Relaxed structures: GaP/GaAs0.1875P0.625Sb0.1875 on AlAs0.4375P0.5625(001)

Each layer is strained to the substrate's lattice, and an alloy is one quasirandom cell.

A superlattice of the two layers (As5Ga48P39Sb4), relaxed in r2SCAN:
96
Lattice="7.8517 0 0 0 7.8517 0 0 0 32.8928" pbc="T T T"
Ga 3.935 3.912 0.634
Ga 7.846 3.967 0.646
Ga 3.961 0.012 0.664
Ga 7.819 7.809 0.677
P 1.967 3.927 1.97
P 5.887 3.927 1.989
P 1.967 7.848 1.971
P 5.887 7.849 2.031
Ga 1.957 1.962 3.31
Ga 5.894 1.971 3.336
Ga 1.974 5.888 3.316
Ga 5.88 5.879 3.341
P 0.005 1.965 4.662
P 3.92 1.965 4.654
P 0.006 5.885 4.654
P 3.921 5.885 4.67
Ga 3.924 0.003 5.994
Ga 0.003 3.927 5.995
Ga 3.922 3.921 5.997
Ga 0.001 7.849 5.992
P 1.962 0 7.329
P 5.889 0 7.329
P 1.962 3.925 7.329
P 5.888 3.925 7.329
Ga 1.961 1.965 8.66
Ga 5.888 1.963 8.667
Ga 1.962 5.886 8.66
Ga 5.887 5.888 8.667
P 0.004 1.965 9.998
P 3.919 1.966 9.997
P 0.004 5.885 9.997
P 3.919 5.886 10
Ga 0.011 0 11.325
Ga 3.91 0.001 11.327
Ga 0.002 3.925 11.339
Ga 3.92 3.925 11.341
P 5.888 0 12.626
P 1.959 0.001 12.688
P 1.959 3.925 12.688
P 5.888 3.925 12.669
Ga 5.887 1.938 13.977
Ga 1.958 1.966 14.034
Ga 1.958 5.887 14.028
Ga 5.89 5.913 13.971
P 3.952 1.948 15.345
P 7.819 1.949 15.34
P 3.954 5.904 15.328
P 7.82 5.905 15.345
Ga 4.048 3.935 16.637
Ga 7.721 3.923 16.645
Ga 7.813 0.007 16.712
Ga 3.96 7.842 16.704
Sb 1.962 3.928 18.13
P 5.882 3.931 18.102
As 1.964 7.847 18.134
P 5.884 7.85 18.07
Ga 5.85 1.939 19.426
Ga 5.898 5.917 19.445
Ga 2.013 1.878 19.65
Ga 1.947 5.97 19.664
P 3.998 1.931 20.918
As 7.788 1.933 20.924
P 3.989 5.924 20.855
P 7.784 5.925 20.921
Ga 4.055 3.963 22.171
Ga 7.707 3.974 22.263
Ga 4.001 7.815 22.271
Ga 7.778 7.811 22.36
Sb 1.989 3.955 23.705
P 5.846 3.964 23.692
As 1.997 7.808 23.706
P 5.854 7.821 23.703
Ga 5.786 1.952 24.968
Ga 5.869 5.912 25.103
Ga 2.126 1.867 25.179
Ga 1.966 5.969 25.305
P 4.025 1.928 26.54
Sb 7.81 1.942 26.548
P 3.987 5.919 26.545
P 7.779 5.937 26.555
Ga 4.059 3.934 27.836
Ga 4.017 7.835 27.945
Ga 7.695 4.073 27.969
Ga 7.769 7.732 28.082
Sb 1.989 3.954 29.364
P 5.84 3.961 29.388
As 2 7.808 29.373
P 5.852 7.818 29.435
Ga 5.846 1.969 30.719
Ga 2.011 1.87 30.846
Ga 5.847 5.883 30.807
Ga 1.998 5.966 30.942
P 3.958 1.947 32.172
As 7.824 1.947 32.163
P 3.956 5.903 32.239
P 7.822 5.903 32.174
